Relaxed structures from a DFT study of Cr on Ru's site at the basal ⟨a⟩ edge dislocation in Ru (P63/mmc)

They can include metastable forms and reference structures, such as a clean host or a free molecule. Learned potentials proposed many of the starting structures, and made any amorphous part.

The defect in the dipole's cell (CrRu743), relaxed in PBEsol with the first 500 atoms held:
744
Lattice="41.8698 0 0 0.0729 25.5336 2.3305 0 0 9.3219" pbc="T T T"
Ru 9.901 5.577 0.554
Ru 4.471 1.298 0.74
Ru 15.733 1.311 0.733
Ru 7.262 1.406 0.698
Ru 10.095 1.443 0.69
Ru 12.938 1.419 0.696
Ru 4.173 5.471 0.749
Ru 16.022 5.474 0.738
Ru 7.103 5.578 0.681
Ru 13.245 5.621 0.669
Ru 35.215 0.752 0.82
Ru 37.989 0.869 0.803
Ru 21.319 1.009 0.784
Ru 40.768 1.008 0.784
Ru 1.676 1.15 0.764
Ru 18.534 1.159 0.763
Ru 29.698 4.915 0.788
Ru 32.416 4.92 0.789
Ru 26.981 4.971 0.786
Ru 35.134 4.976 0.785
Ru 24.264 5.072 0.781
Ru 37.849 5.077 0.781
Ru 21.541 5.201 0.775
Ru 40.57 5.202 0.775
Ru 1.43 5.335 0.768
Ru 18.815 5.339 0.767
Ru 8.628 3.496 1.405
Ru 11.547 3.532 1.365
Ru 0.19 3.17 1.537
Ru 20.036 3.173 1.536
Ru 2.963 3.311 1.514
Ru 17.249 3.324 1.504
Ru 5.788 3.47 1.456
Ru 14.428 3.473 1.461
Ru 31.063 7.032 1.546
Ru 25.691 7.139 1.548
Ru 33.751 7.065 1.547
Ru 36.436 7.144 1.549
Ru 38.963 11.541 1.546
Ru 28.304 2.821 1.577
Ru 31.051 2.791 1.58
Ru 33.801 2.825 1.576
Ru 25.554 2.906 1.566
Ru 36.548 2.911 1.566
Ru 22.799 3.031 1.552
Ru 39.3 3.033 1.553
Ru 23.013 7.254 1.551
Ru 39.115 7.257 1.551
Ru 20.35 7.39 1.56
Ru 41.782 7.389 1.557
Ru 2.553 7.53 1.575
Ru 17.712 7.539 1.58
Ru 5.15 7.698 1.622
Ru 15.136 7.723 1.636
Ru 41.578 11.687 1.561
Ru 2.316 11.837 1.58
Ru 17.971 11.848 1.583
Ru 4.92 11.984 1.602
Ru 15.368 11.998 1.605
Ru 7.533 12.089 1.621
Ru 10.146 12.115 1.636
Ru 12.755 12.094 1.623
Ru 41.43 16 1.55
Ru 2.19 16.139 1.56
Ru 4.835 16.262 1.568
Ru 7.493 16.35 1.574
Ru 15.468 16.273 1.569
Ru 10.153 16.38 1.577
Ru 12.812 16.356 1.575
Ru 7.663 7.888 1.708
Ru 12.62 7.874 1.74
Ru 10.159 7.818 1.769
Ru 11.422 5.6 2.842
Ru 8.68 5.588 2.918
Ru 8.665 1.425 3.028
Ru 11.523 1.447 3.008
Ru 14.332 1.374 3.049
Ru 5.598 5.536 3.048
Ru 36.601 0.806 3.144
Ru 39.378 0.937 3.123
Ru 0.287 1.079 3.105
Ru 19.927 1.083 3.104
Ru 3.072 1.224 3.084
Ru 17.135 1.235 3.081
Ru 5.876 1.366 3.051
Ru 28.34 4.937 3.118
Ru 31.057 4.91 3.119
Ru 33.775 4.941 3.117
Ru 25.622 5.018 3.114
Ru 36.492 5.023 3.114
Ru 22.904 5.135 3.109
Ru 39.209 5.138 3.109
Ru 0.062 5.268 3.103
Ru 20.179 5.269 3.102
Ru 2.804 5.402 3.094
Ru 17.424 5.408 3.087
Ru 14.637 5.551 3.055
Ru 36.386 9.271 3.089
Ru 39.031 9.393 3.096
Ru 20.483 9.535 3.108
Ru 41.662 9.532 3.106
Ru 2.405 9.682 3.123
Ru 17.877 9.694 3.126
Ru 38.906 13.695 3.076
Ru 41.514 13.845 3.095
Ru 2.259 13.991 3.11
Ru 18.035 14.002 3.112
Ru 4.883 14.128 3.126
Ru 15.413 14.139 3.127
Ru 7.516 14.218 3.138
Ru 12.781 14.225 3.141
Ru 10.149 14.255 3.145
Ru 41.309 18.143 3.099
Ru 2.106 18.274 3.105
Ru 4.784 18.389 3.108
Ru 15.529 18.399 3.109
Ru 7.47 18.469 3.11
Ru 10.157 18.503 3.111
Ru 12.845 18.476 3.11
Ru 38.25 22.219 3.148
Ru 41.029 22.362 3.119
Ru 1.918 22.499 3.104
Ru 18.419 22.509 3.104
Ru 4.67 22.621 3.091
Ru 15.664 22.633 3.09
Ru 7.418 22.709 3.08
Ru 10.166 22.745 3.076
Ru 12.916 22.717 3.08
Ru 4.992 9.849 3.151
Ru 15.295 9.866 3.158
Ru 7.577 9.971 3.202
Ru 10.145 9.992 3.228
Ru 12.716 9.982 3.209
Ru 10.095 3.496 3.707
Ru 12.965 3.523 3.729
Ru 4.374 3.387 3.818
Ru 15.847 3.402 3.819
Ru 7.219 3.535 3.766
Ru 6.004 24.78 3.836
Ru 14.339 24.794 3.835
Ru 8.776 24.852 3.818
Ru 11.563 24.857 3.816
Ru 29.679 2.797 3.911
Ru 32.426 2.8 3.909
Ru 26.929 2.857 3.902
Ru 35.174 2.863 3.902
Ru 24.178 2.965 3.89
Ru 37.924 2.969 3.89
Ru 21.42 3.101 3.875
Ru 40.679 3.101 3.876
Ru 1.574 3.241 3.858
Ru 18.645 3.248 3.851
Ru 29.719 7.038 3.877
Ru 32.407 7.041 3.877
Ru 27.032 7.095 3.877
Ru 35.094 7.098 3.878
Ru 24.351 7.192 3.88
Ru 37.776 7.198 3.88
Ru 21.679 7.32 3.885
Ru 40.451 7.322 3.884
Ru 1.236 7.458 3.894
Ru 19.028 7.463 3.896
Ru 3.858 7.61 3.922
Ru 16.419 7.627 3.931
Ru 37.652 11.47 3.869
Ru 40.271 11.614 3.884
Ru 1.012 11.762 3.901
Ru 19.273 11.769 3.903
Ru 3.618 11.914 3.922
Ru 16.671 11.926 3.925
Ru 6.225 12.043 3.942
Ru 14.065 12.057 3.946
Ru 40.121 15.926 3.873
Ru 0.873 16.07 3.886
Ru 3.511 16.205 3.895
Ru 16.792 16.215 3.895
Ru 6.163 16.311 3.901
Ru 14.141 16.321 3.902
Ru 8.823 16.374 3.906
Ru 11.482 16.376 3.906
Ru 39.795 20.197 3.889
Ru 0.649 20.329 3.881
Ru 3.369 20.455 3.876
Ru 16.955 20.466 3.876
Ru 6.086 20.557 3.871
Ru 8.803 20.618 3.868
Ru 11.521 20.618 3.868
Ru 14.239 20.567 3.871
Ru 39.541 24.381 3.892
Ru 0.451 24.524 3.873
Ru 19.899 24.53 3.872
Ru 3.228 24.663 3.855
Ru 17.116 24.674 3.852
Ru 6.408 7.809 3.983
Ru 13.884 7.835 4.021
Ru 8.841 12.116 3.961
Ru 11.449 12.112 3.962
Ru 8.9 7.882 4.086
Ru 11.399 7.853 4.086
Ru 10.269 5.571 5.209
Ru 13.051 5.58 5.301
Ru 21.319 1.009 5.445
Ru 40.768 1.008 5.445
Ru 1.677 1.151 5.426
Ru 18.533 1.158 5.423
Ru 4.471 1.296 5.399
Ru 15.732 1.314 5.398
Ru 7.263 1.408 5.362
Ru 10.099 1.441 5.35
Ru 12.938 1.415 5.354
Ru 29.699 4.918 5.45
Ru 32.417 4.917 5.449
Ru 26.981 4.971 5.446
Ru 35.133 4.976 5.447
Ru 24.264 5.072 5.442
Ru 37.85 5.078 5.442
Ru 21.542 5.2 5.436
Ru 40.57 5.203 5.437
Ru 1.424 5.335 5.429
Ru 18.805 5.34 5.428
Ru 4.2 5.466 5.408
Ru 16.055 5.485 5.403
Ru 6.974 5.611 5.356
Ru 37.711 9.328 5.423
Ru 40.349 9.462 5.431
Ru 1.101 9.605 5.444
Ru 19.177 9.613 5.447
Ru 40.21 13.77 5.416
Ru 0.951 13.918 5.433
Ru 3.57 14.062 5.449
Ru 39.986 18.074 5.423
Ru 0.77 18.21 5.434
Ru 3.444 18.335 5.437
Ru 16.87 18.346 5.438
Ru 6.126 18.435 5.439
Ru 14.188 18.442 5.44
Ru 8.813 18.493 5.441
Ru 11.502 18.498 5.441
Ru 0.54 22.431 5.442
Ru 3.295 22.563 5.428
Ru 17.041 22.574 5.428
Ru 6.044 22.671 5.416
Ru 8.793 22.734 5.408
Ru 11.54 22.739 5.406
Ru 14.29 22.681 5.415
Ru 35.215 0.753 5.481
Ru 37.99 0.869 5.463
Ru 3.703 9.761 5.466
Ru 16.585 9.782 5.469
Ru 6.28 9.925 5.505
Ru 14.003 9.938 5.516
Ru 16.725 14.076 5.45
Ru 6.198 14.183 5.463
Ru 8.833 14.246 5.474
Ru 14.098 14.19 5.466
Ru 11.465 14.251 5.474
Ru 39.644 22.291 5.46
Ru 8.864 9.995 5.552
Ru 11.425 9.997 5.553
Ru 8.654 3.524 6.037
Ru 5.778 3.46 6.131
Ru 11.563 3.492 6.06
Ru 14.411 3.491 6.104
Ru 10.173 24.868 6.145
Ru 28.303 2.821 6.237
Ru 31.052 2.791 6.241
Ru 33.8 2.825 6.238
Ru 25.555 2.905 6.227
Ru 36.549 2.911 6.227
Ru 22.8 3.03 6.213
Ru 39.301 3.033 6.214
Ru 0.189 3.17 6.199
Ru 20.034 3.174 6.195
Ru 2.968 3.313 6.171
Ru 17.253 3.323 6.17
Ru 31.063 7.032 6.207
Ru 25.691 7.139 6.209
Ru 33.75 7.065 6.208
Ru 36.436 7.144 6.209
Ru 23.013 7.254 6.212
Ru 39.115 7.258 6.212
Ru 20.35 7.39 6.219
Ru 41.782 7.389 6.219
Ru 2.556 7.528 6.234
Ru 17.717 7.541 6.242
Ru 38.963 11.541 6.207
Ru 41.578 11.687 6.222
Ru 2.316 11.837 6.241
Ru 17.971 11.849 6.244
Ru 41.43 15.999 6.211
Ru 2.19 16.139 6.221
Ru 4.835 16.262 6.229
Ru 7.493 16.349 6.235
Ru 15.468 16.273 6.23
Ru 10.152 16.38 6.238
Ru 12.812 16.356 6.235
Ru 41.158 20.264 6.215
Ru 2.01 20.394 6.209
Ru 18.316 20.404 6.209
Ru 4.727 20.509 6.204
Ru 15.597 20.52 6.204
Ru 7.445 20.594 6.2
Ru 10.162 20.626 6.198
Ru 12.879 20.6 6.2
Ru 38.146 24.308 6.234
Ru 40.931 24.453 6.213
Ru 1.84 24.595 6.194
Ru 18.507 24.604 6.193
Ru 4.617 24.726 6.174
Ru 15.727 24.736 6.174
Ru 7.388 24.823 6.159
Ru 12.949 24.831 6.153
Ru 5.148 7.696 6.282
Ru 15.139 7.734 6.302
Ru 4.92 11.984 6.263
Ru 15.369 11.998 6.266
Ru 7.533 12.088 6.28
Ru 10.145 12.115 6.297
Ru 12.755 12.094 6.286
Ru 10.139 7.82 6.431
Ru 7.669 7.877 6.381
Ru 12.633 7.89 6.387
Ru 8.727 5.606 7.514
Ru 11.46 5.591 7.553
Ru 3.073 1.223 7.745
Ru 17.135 1.237 7.741
Ru 5.872 1.363 7.715
Ru 8.673 1.441 7.674
Ru 11.529 1.432 7.689
Ru 14.325 1.382 7.705
Ru 5.578 5.539 7.727
Ru 14.614 5.551 7.693
Ru 38.906 13.695 7.737
Ru 7.418 22.709 7.742
Ru 10.167 22.744 7.737
Ru 12.915 22.716 7.74
Ru 36.601 0.808 7.803
Ru 39.378 0.937 7.785
Ru 0.286 1.079 7.766
Ru 19.926 1.083 7.765
Ru 28.34 4.937 7.779
Ru 31.057 4.91 7.78
Ru 33.775 4.941 7.779
Ru 25.622 5.018 7.775
Ru 36.492 5.023 7.775
Ru 22.904 5.135 7.77
Ru 39.209 5.138 7.77
Ru 0.06 5.268 7.764
Ru 20.178 5.269 7.763
Ru 2.807 5.401 7.752
Ru 17.427 5.41 7.752
Ru 36.386 9.271 7.75
Ru 39.031 9.393 7.757
Ru 20.483 9.535 7.768
Ru 41.662 9.532 7.768
Ru 2.405 9.682 7.783
Ru 17.878 9.694 7.788
Ru 4.992 9.846 7.812
Ru 15.296 9.871 7.82
Ru 41.515 13.844 7.756
Ru 2.259 13.991 7.771
Ru 18.035 14.002 7.772
Ru 4.883 14.127 7.786
Ru 15.413 14.14 7.789
Ru 7.516 14.219 7.8
Ru 12.781 14.225 7.801
Ru 10.149 14.255 7.806
Ru 41.309 18.143 7.761
Ru 2.105 18.275 7.767
Ru 4.785 18.389 7.769
Ru 15.53 18.399 7.77
Ru 7.469 18.47 7.771
Ru 10.158 18.503 7.772
Ru 12.845 18.476 7.771
Ru 38.255 22.221 7.804
Ru 41.028 22.362 7.781
Ru 1.919 22.499 7.765
Ru 18.419 22.508 7.765
Ru 4.671 22.622 7.751
Ru 15.664 22.633 7.752
Ru 7.572 9.978 7.861
Ru 10.147 9.992 7.889
Ru 12.711 9.979 7.872
Ru 7.233 3.523 8.403
Ru 10.09 3.501 8.373
Ru 12.978 3.547 8.415
Ru 21.419 3.101 8.536
Ru 40.678 3.101 8.538
Ru 1.576 3.241 8.517
Ru 18.647 3.249 8.515
Ru 4.365 3.387 8.488
Ru 15.836 3.402 8.469
Ru 29.719 7.039 8.538
Ru 32.407 7.04 8.538
Ru 27.032 7.094 8.539
Ru 35.094 7.1 8.539
Ru 24.351 7.193 8.541
Ru 37.776 7.197 8.541
Ru 21.679 7.32 8.545
Ru 40.451 7.322 8.545
Ru 37.652 11.469 8.53
Ru 40.271 11.614 8.545
Ru 40.12 15.926 8.534
Ru 0.873 16.071 8.547
Ru 39.789 20.197 8.549
Ru 0.649 20.33 8.542
Ru 3.37 20.455 8.537
Ru 16.956 20.466 8.537
Ru 6.086 20.557 8.532
Ru 8.803 20.615 8.529
Ru 11.521 20.622 8.529
Ru 14.238 20.566 8.532
Ru 0.45 24.524 8.534
Ru 19.899 24.531 8.533
Ru 3.229 24.663 8.515
Ru 17.116 24.675 8.513
Ru 6.003 24.781 8.498
Ru 8.778 24.85 8.479
Ru 14.338 24.793 8.495
Ru 11.565 24.858 8.479
Ru 29.678 2.797 8.571
Ru 32.425 2.8 8.572
Ru 26.929 2.857 8.563
Ru 35.175 2.863 8.563
Ru 24.178 2.964 8.551
Ru 37.923 2.969 8.551
Ru 1.237 7.458 8.554
Ru 19.03 7.463 8.559
Ru 3.858 7.607 8.583
Ru 16.42 7.631 8.595
Ru 1.012 11.762 8.562
Ru 19.273 11.769 8.564
Ru 3.618 11.912 8.583
Ru 16.671 11.928 8.587
Ru 6.224 12.047 8.604
Ru 8.841 12.112 8.62
Ru 11.449 12.118 8.625
Ru 14.064 12.053 8.607
Ru 3.511 16.204 8.556
Ru 16.792 16.216 8.557
Ru 6.163 16.312 8.562
Ru 14.141 16.32 8.564
Ru 8.823 16.373 8.567
Ru 11.483 16.377 8.567
Ru 39.541 24.382 8.554
Ru 6.411 7.811 8.66
Ru 13.888 7.837 8.66
Ru 8.905 7.877 8.739
Ru 11.405 7.865 8.753
Ru 37.71 9.328 10.084
Ru 40.349 9.461 10.092
Ru 1.102 9.605 10.105
Ru 19.177 9.613 10.107
Ru 3.701 9.763 10.126
Ru 16.581 9.779 10.133
Ru 40.21 13.77 10.077
Ru 0.951 13.918 10.094
Ru 3.57 14.063 10.11
Ru 16.725 14.075 10.112
Ru 6.198 14.181 10.124
Ru 8.833 14.248 10.134
Ru 11.465 14.249 10.136
Ru 14.098 14.192 10.126
Ru 39.985 18.074 10.086
Ru 0.77 18.21 10.094
Ru 3.444 18.335 10.098
Ru 16.87 18.346 10.099
Ru 6.126 18.434 10.101
Ru 14.188 18.444 10.101
Ru 8.813 18.495 10.102
Ru 11.502 18.497 10.102
Ru 39.642 22.291 10.123
Ru 0.54 22.431 10.102
Ru 3.295 22.563 10.089
Ru 17.041 22.575 10.089
Ru 6.044 22.671 10.077
Ru 8.793 22.735 10.068
Ru 11.541 22.739 10.069
Ru 14.289 22.68 10.076
Ru 6.283 9.923 10.167
Ru 14.004 9.938 10.177
Ru 8.863 10.001 10.21
Ru 11.424 9.991 10.218
Ru 4.617 24.724 10.837
Ru 15.725 24.739 10.833
Ru 7.392 24.823 10.816
Ru 12.953 24.833 10.817
Ru 10.167 24.869 10.807
Ru 41.159 20.264 10.876
Ru 2.01 20.394 10.87
Ru 18.316 20.404 10.87
Ru 4.728 20.509 10.865
Ru 15.597 20.52 10.865
Ru 7.445 20.593 10.861
Ru 10.162 20.626 10.859
Ru 12.88 20.6 10.861
Ru 38.145 24.309 10.896
Ru 40.932 24.453 10.874
Ru 1.84 24.595 10.855
Ru 18.506 24.604 10.854
Ru 26.88 0.745 0.821
Ru 29.653 0.676 0.838
Ru 32.439 0.682 0.838
Ru 24.103 0.864 0.804
Ru 31.075 15.542 1.435
Ru 28.375 7.062 1.547
Ru 28.439 11.314 1.52
Ru 31.073 11.281 1.513
Ru 33.706 11.316 1.519
Ru 25.809 11.402 1.531
Ru 36.338 11.406 1.532
Ru 23.187 11.541 1.548
Ru 28.512 15.572 1.476
Ru 33.646 15.557 1.461
Ru 25.934 15.683 1.51
Ru 36.227 15.687 1.506
Ru 23.351 15.85 1.536
Ru 38.815 15.851 1.535
Ru 20.576 11.692 1.564
Ru 20.742 16.004 1.552
Ru 18.113 16.15 1.562
Cr 28.606 17.599 2.943
Ru 31.021 17.714 2.882
Ru 33.533 17.661 2.942
Ru 28.467 13.446 3.04
Ru 31.075 13.414 3.022
Ru 33.688 13.445 3.04
Ru 26.15 17.842 3.024
Ru 36.058 17.84 3.034
Ru 25.492 0.8 3.142
Ru 22.712 0.935 3.124
Ru 28.409 9.185 3.083
Ru 31.069 9.156 3.079
Ru 33.728 9.185 3.084
Ru 25.752 9.268 3.088
Ru 23.109 9.39 3.097
Ru 25.856 13.541 3.054
Ru 36.3 13.55 3.056
Ru 23.253 13.694 3.078
Ru 20.648 13.85 3.096
Ru 23.52 18.001 3.078
Ru 38.663 18.003 3.085
Ru 20.882 18.15 3.101
Ru 18.208 18.285 3.107
Ru 23.963 22.218 3.145
Ru 21.186 22.365 3.122
Ru 28.27 0.704 3.162
Ru 31.044 0.663 3.17
Ru 33.829 0.71 3.158
Ru 26.81 22.043 3.21
Ru 35.441 22.073 3.185
Ru 29.639 22.029 3.253
Ru 32.565 22.008 3.279
Ru 29.757 11.282 3.846
Ru 32.389 11.288 3.845
Ru 29.792 15.54 3.771
Ru 32.352 15.537 3.769
Ru 27.228 15.607 3.806
Ru 34.936 15.611 3.814
Ru 27.123 11.347 3.854
Ru 35.023 11.35 3.856
Ru 24.496 11.463 3.87
Ru 21.881 11.615 3.885
Ru 24.649 15.764 3.852
Ru 37.515 15.773 3.852
Ru 22.051 15.929 3.875
Ru 19.431 16.08 3.887
Ru 25.162 20.054 3.913
Ru 37.019 20.065 3.909
Ru 22.416 20.198 3.891
Ru 19.679 20.337 3.882
Ru 25.487 24.223 3.917
Ru 36.746 24.237 3.919
Ru 22.685 24.381 3.894
Ru 28.146 19.879 3.968
Ru 34.246 19.922 3.961
Ru 28.28 24.118 3.961
Ru 31.112 24.087 3.964
Ru 33.954 24.124 3.954
Ru 30.946 19.962 4.099
Ru 32.308 17.646 5.237
Ru 29.801 17.694 5.203
Ru 27.338 17.684 5.319
Ru 34.804 17.726 5.335
Ru 27.08 9.216 5.417
Ru 29.738 9.16 5.413
Ru 32.398 9.16 5.413
Ru 35.058 9.223 5.416
Ru 24.429 9.324 5.423
Ru 21.794 9.461 5.432
Ru 29.769 13.417 5.362
Ru 32.378 13.417 5.359
Ru 27.159 13.475 5.379
Ru 34.995 13.492 5.376
Ru 24.554 13.613 5.396
Ru 37.603 13.619 5.396
Ru 21.951 13.772 5.417
Ru 19.342 13.926 5.435
Ru 24.809 17.916 5.399
Ru 37.359 17.922 5.396
Ru 22.197 18.076 5.426
Ru 19.545 18.219 5.434
Ru 19.799 22.438 5.442
Ru 26.88 0.743 5.48
Ru 29.655 0.677 5.499
Ru 32.441 0.681 5.498
Ru 24.103 0.864 5.464
Ru 34.001 21.997 5.55
Ru 25.372 22.135 5.494
Ru 36.844 22.145 5.499
Ru 22.573 22.292 5.464
Ru 28.252 21.99 5.568
Ru 31.12 22.035 5.606
Ru 31.072 15.54 6.094
Ru 28.508 15.555 6.116
Ru 33.641 15.562 6.116
Ru 28.375 7.061 6.207
Ru 28.44 11.313 6.18
Ru 31.073 11.278 6.175
Ru 33.706 11.316 6.18
Ru 25.808 11.401 6.194
Ru 36.338 11.405 6.192
Ru 23.187 11.539 6.208
Ru 20.576 11.692 6.224
Ru 25.927 15.671 6.17
Ru 36.227 15.685 6.168
Ru 23.349 15.846 6.196
Ru 38.815 15.851 6.194
Ru 20.74 16.005 6.213
Ru 18.113 16.15 6.222
Ru 23.795 20.132 6.229
Ru 38.415 20.129 6.224
Ru 21.041 20.27 6.216
Ru 24.083 24.303 6.235
Ru 21.291 24.456 6.213
Ru 26.58 19.983 6.258
Ru 35.624 19.996 6.269
Ru 29.689 24.082 6.305
Ru 32.551 24.106 6.287
Ru 26.891 24.159 6.264
Ru 35.342 24.167 6.267
Ru 32.544 19.946 6.39
Ru 29.803 19.929 6.481
Ru 33.554 17.644 7.608
Ru 28.608 17.661 7.583
Ru 31.057 17.711 7.553
Ru 28.409 9.181 7.744
Ru 31.068 9.155 7.741
Ru 33.728 9.184 7.744
Ru 25.752 9.266 7.75
Ru 28.465 13.443 7.701
Ru 31.076 13.418 7.686
Ru 33.688 13.445 7.698
Ru 25.855 13.543 7.72
Ru 36.301 13.55 7.716
Ru 23.253 13.693 7.739
Ru 26.094 17.82 7.692
Ru 36.068 17.835 7.698
Ru 23.515 18.003 7.743
Ru 38.666 18.001 7.742
Ru 28.265 0.702 7.82
Ru 31.05 0.665 7.831
Ru 33.825 0.71 7.823
Ru 25.493 0.799 7.805
Ru 22.711 0.936 7.785
Ru 23.109 9.39 7.758
Ru 20.648 13.849 7.757
Ru 20.874 18.149 7.76
Ru 18.209 18.284 7.768
Ru 26.789 22.062 7.85
Ru 23.968 22.216 7.812
Ru 21.182 22.366 7.781
Ru 29.667 22 7.947
Ru 32.59 22.036 7.91
Ru 35.431 22.062 7.861
Ru 29.797 15.54 8.428
Ru 32.357 15.532 8.435
Ru 27.123 11.344 8.516
Ru 29.757 11.287 8.505
Ru 32.388 11.286 8.507
Ru 35.023 11.353 8.516
Ru 24.496 11.466 8.53
Ru 21.881 11.615 8.547
Ru 27.221 15.601 8.477
Ru 34.937 15.611 8.475
Ru 24.645 15.765 8.515
Ru 37.519 15.769 8.515
Ru 22.048 15.928 8.536
Ru 19.43 16.078 8.549
Ru 19.679 20.338 8.543
Ru 27.965 19.91 8.639
Ru 34.112 19.956 8.635
Ru 25.193 20.064 8.574
Ru 37.048 20.061 8.569
Ru 22.406 20.2 8.551
Ru 28.279 24.115 8.618
Ru 31.121 24.088 8.626
Ru 33.955 24.126 8.619
Ru 25.485 24.228 8.58
Ru 36.747 24.234 8.577
Ru 22.684 24.38 8.554
Ru 31.319 19.957 8.756
Ru 29.816 17.652 9.901
Ru 32.311 17.663 9.895
Ru 29.774 13.412 10.021
Ru 32.38 13.423 10.021
Ru 27.159 13.484 10.043
Ru 34.997 13.487 10.038
Ru 27.356 17.712 10.014
Ru 34.805 17.724 9.985
Ru 27.079 9.218 10.078
Ru 29.738 9.159 10.073
Ru 32.398 9.162 10.073
Ru 35.058 9.222 10.078
Ru 24.429 9.323 10.084
Ru 21.794 9.462 10.093
Ru 24.555 13.615 10.059
Ru 37.603 13.62 10.058
Ru 21.952 13.772 10.079
Ru 19.342 13.926 10.096
Ru 24.812 17.915 10.055
Ru 37.359 17.925 10.058
Ru 22.197 18.077 10.085
Ru 19.545 18.218 10.097
Ru 22.571 22.292 10.123
Ru 19.799 22.438 10.104
Ru 28.238 21.989 10.218
Ru 33.985 22.009 10.235
Ru 25.379 22.139 10.164
Ru 36.853 22.145 10.152
Ru 31.119 22.027 10.265
Ru 26.603 19.995 10.935
Ru 35.639 19.995 10.91
Ru 23.792 20.131 10.887
Ru 38.412 20.13 10.888
Ru 21.043 20.27 10.877
Ru 29.687 24.102 10.949
Ru 26.893 24.155 10.932
Ru 35.345 24.17 10.925
Ru 24.082 24.304 10.896
Ru 21.291 24.456 10.874
Ru 32.541 24.089 10.963
Ru 29.755 19.929 11.08
Ru 32.496 19.93 11.119
